Relaxed surfaces of Ta4K3N8 (P-4)

Miller indices refer to the conventional cell with roughly a = 5.8 Å, c = 8.9 Å. A slab's termination, or an adsorbate's site, needn't be the most stable one. Unless it was free, the lattice is the bulk crystal's, which may come from another functional.

A (111) slab (9 K, 24 N and 12 Ta atoms, net moment 0.9 μB), relaxed in r2SCAN with the first 15 atoms held:
45
Lattice="8.279 0 0 4.1395 9.6964 0 0 0 25.9934" pbc="T T F"
N 9.764 9.415 11.523
N 3.532 2.034 11.646
Ta 2.07 3.3 11.596
K 6.209 3.584 11.731
N 4.744 6.562 12.437
Ta 4.139 0.43 12.53
K 8.279 0.43 12.53
N 6.794 8.897 12.621
K 10.349 6.973 13.33
N 9.716 3.639 13.377
Ta 6.209 7.257 13.464
N 7.675 6.022 13.581
N 4.747 0.767 14.331
Ta 8.279 4.395 14.402
N 6.842 3.123 14.47
K 10.578 5.425 8.045
N 1.436 1.663 8.118
N 8.029 4.352 8.449
Ta 7.46 6.116 8.692
K 4.089 2.24 8.837
N 6.67 0.95 8.917
Ta 8.152 2.329 8.941
N 8.711 7.597 8.982
N 5.832 6.054 9.606
Ta 10.165 8.929 9.718
K 5.984 9.157 9.784
N 3.413 7.831 9.906
N 2.919 4.781 10.632
N 8.847 2.432 10.696
Ta 4.192 6.256 10.66
K 2.127 1.669 15.151
Ta 6.173 1.501 15.324
N 5.595 7.662 15.276
N 7.573 0.144 15.403
N 8.94 5.052 16.139
K 8.365 8.231 16.25
Ta 4.335 8.486 16.389
K 5.66 4.937 16.591
N 3.106 7.04 16.925
N 5.328 1.814 17.08
Ta 10.443 5.385 17.219
N 3.215 3.804 17.596
N 5.67 9.549 17.556
N 2.433 0.625 17.859
Ta 3.789 2.087 18.07

A (111) slab (18 K, 48 N and 24 Ta atoms, net moment 2 μB), relaxed in r2SCAN with the first 36 atoms held:
90
Lattice="10.543 0 0 4.0419 15.2283 0 0 0 26.7899" pbc="T T F"
N 9.861 3.55 11.384
N 6.611 11.164 11.384
Ta 4.042 1.726 11.455
N 2.308 2.548 11.523
Ta 11.334 9.34 11.455
N 9.601 10.162 11.523
N 5.992 5.445 12.32
N 13.284 13.059 12.32
N 10.55 0.663 12.442
Ta 11.14 2.505 12.393
N 7.3 8.277 12.442
Ta 7.89 10.12 12.393
K 9.776 6.424 12.527
K 6.526 14.038 12.527
N 4.647 1.327 13.234
N 11.939 8.941 13.234
K 7.688 3.282 13.327
Ta 6.063 7.089 13.327
K 4.438 10.896 13.327
Ta 13.355 14.703 13.327
N 7.6 0.358 13.418
N 4.349 7.972 13.418
K 3.975 3.947 14.127
K 11.267 11.562 14.127
N 11.204 3.22 14.174
N 7.953 10.834 14.174
Ta 5.862 0.252 14.261
Ta 2.611 7.866 14.261
N 2.051 6.033 14.377
N 9.343 13.648 14.377
N 6.611 6.663 15.128
N 13.903 14.277 15.128
Ta 11.334 4.839 15.199
Ta 8.084 12.453 15.199
N 9.601 5.662 15.267
N 6.35 13.276 15.267
K 2.789 3.255 8.512
N 9.379 2.438 8.846
N 7.544 12.804 8.832
N 6.148 9.927 8.893
K 9.737 11.094 8.947
Ta 8.572 14.319 9.012
N 11.21 5.013 9.213
N 10.501 13.848 9.263
K 0.614 0.214 9.583
Ta 9.386 4.145 9.644
K 7.714 7.769 9.591
Ta 6.09 11.674 9.644
N 11.615 13.439 9.577
N 7.501 4.906 9.707
N 4.294 12.501 9.706
N 3.805 5.586 9.978
K 4.06 8.609 10.275
N 3.779 0.133 10.358
Ta 1.885 5.797 10.376
K 7.55 1.192 10.488
Ta 5.659 4.812 10.536
Ta 13.118 12.413 10.535
N 11.735 7.559 10.635
N 12.536 10.604 10.64
N 5.302 2.943 10.659
K 6.268 9.434 15.678
K 9.648 1.816 15.959
N 6.003 1.028 16.053
N 2.874 8.559 16.065
Ta 4.59 13.233 16.136
Ta 7.809 5.72 16.184
N 7.11 3.91 16.294
N 3.908 11.41 16.304
N 9.167 12.078 16.831
N 1.649 4.497 16.94
K 4.417 6.295 17.035
K 11.611 13.845 17.041
Ta 6.238 2.481 17.212
Ta 3.234 9.916 17.294
K 7.502 15.174 17.301
K 10.905 7.481 17.396
N 4.416 2.988 17.757
N 7.353 6.806 17.821
N 11.84 10.305 17.853
Ta 9.877 10.711 17.903
N 4.565 14.186 17.86
Ta 2.532 3.266 18.053
N 5.105 9.036 18.161
N 8.398 9.487 18.323
N 1.475 1.691 18.424
N 7.734 1.659 18.371
N 8.8 1.122 18.663
Ta 6.861 8.406 18.669
Ta 0.137 0.46 18.87

A (101) slab (9 K, 24 N and 12 Ta atoms, net moment 2.9 μB), relaxed in r2SCAN with the first 15 atoms held:
45
Lattice="5.8541 0 0 0 10.543 0 0 0 28.9514" pbc="T T F"
K 0 0.396 12.649
N 0.589 3.911 13.26
N 3.548 9.242 13.257
K 0 7.226 13.689
K 2.927 2.484 14.043
Ta 0 4.042 15.083
Ta 2.927 9.313 15.083
N 1.448 0.007 15.163
N 4.41 5.301 15.216
N 5.265 2.308 15.661
N 2.307 7.6 15.717
N 1.444 4.647 16.195
N 4.406 9.861 16.195
Ta 0 0.597 16.303
Ta 2.927 5.862 16.298
K 5.745 4.106 8.008
N 0.584 6.802 8.408
N 3.764 2.266 8.643
K 5.705 0.275 9.044
K 2.748 5.487 10.09
Ta 0.036 7.29 10.231
Ta 2.818 2.04 10.315
N 1.173 3.076 10.286
N 4.527 8.641 10.345
N 2.304 0.212 10.716
N 5.298 5.567 10.81
N 1.593 7.766 11.222
Ta 2.981 9.101 11.415
N 4.154 2.671 11.534
Ta 5.727 3.8 11.511
K 0.054 7.499 17.387
N 3.552 6.078 18.15
N 0.524 0.679 18.193
K 0.054 3.759 18.635
K 3.367 9.436 18.814
Ta 2.939 5.785 19.88
Ta 0.541 0.516 20.034
N 1.093 6.406 20.036
N 2.991 3.88 20.289
N 0.019 9.216 20.449
N 2.356 0.868 20.632
N 5.197 1.877 20.768
N 4.112 6.848 21.034
Ta 0.006 7.478 21.108
Ta 3.434 2.294 21.157

A (001) slab (12 K, 32 N and 16 Ta atoms, net moment 1.9 μB), relaxed in r2SCAN with the first 34 atoms held:
60
Lattice="8.279 0 0 0 8.279 0 0 0 33.0968" pbc="T T F"
N 7.675 1.437 12.116
N 4.744 2.702 12.116
N 3.535 5.577 12.116
N 0.604 6.842 12.116
Ta 0 0 13.237
Ta 4.139 4.139 13.237
N 1.437 0.604 14.358
N 2.702 3.535 14.358
N 5.577 4.744 14.358
N 6.842 7.675 14.358
K 6.209 2.07 15.111
K 2.07 6.209 15.111
Ta 2.07 2.07 15.425
Ta 6.209 6.209 15.425
N 3.532 1.485 16.548
N 0.607 2.655 16.548
N 7.672 5.624 16.548
N 4.747 6.794 16.548
K 0 0 17.622
Ta 4.139 0 17.622
Ta 0 4.139 17.622
K 4.139 4.139 17.622
N 5.624 0.607 18.695
N 6.794 3.532 18.695
N 1.485 4.747 18.695
N 2.655 7.672 18.695
Ta 6.209 2.07 19.818
Ta 2.07 6.209 19.818
K 2.07 2.07 20.132
K 6.209 6.209 20.132
N 7.675 1.437 20.885
N 4.744 2.702 20.885
N 3.535 5.577 20.885
N 0.604 6.842 20.885
N 2.621 1.861 8.418
N 1.569 2.532 8.497
Ta 3.903 0.496 9.003
Ta 0.32 3.96 8.99
K 0.024 0.009 9.246
K 4.144 4.218 9.258
N 5.602 0.948 9.686
N 1.476 5.226 9.673
N 7.055 3.682 10.056
N 2.848 7.952 10.255
Ta 6.265 2.184 11.081
Ta 2.134 6.374 11.132
K 2.065 2.092 11.737
K 6.323 6.048 11.722
Ta 4.311 4.197 21.933
Ta 0.164 0.089 21.989
N 5.952 4.884 22.626
N 1.454 1.244 23.004
N 7.425 7.495 23.389
N 3.264 3.652 23.501
K 6.258 2.069 23.561
K 2.561 6.493 23.577
Ta 7.232 5.598 23.763
N 0.38 4.193 23.896
Ta 1.689 2.836 24.003
N 6.268 5.499 25.479
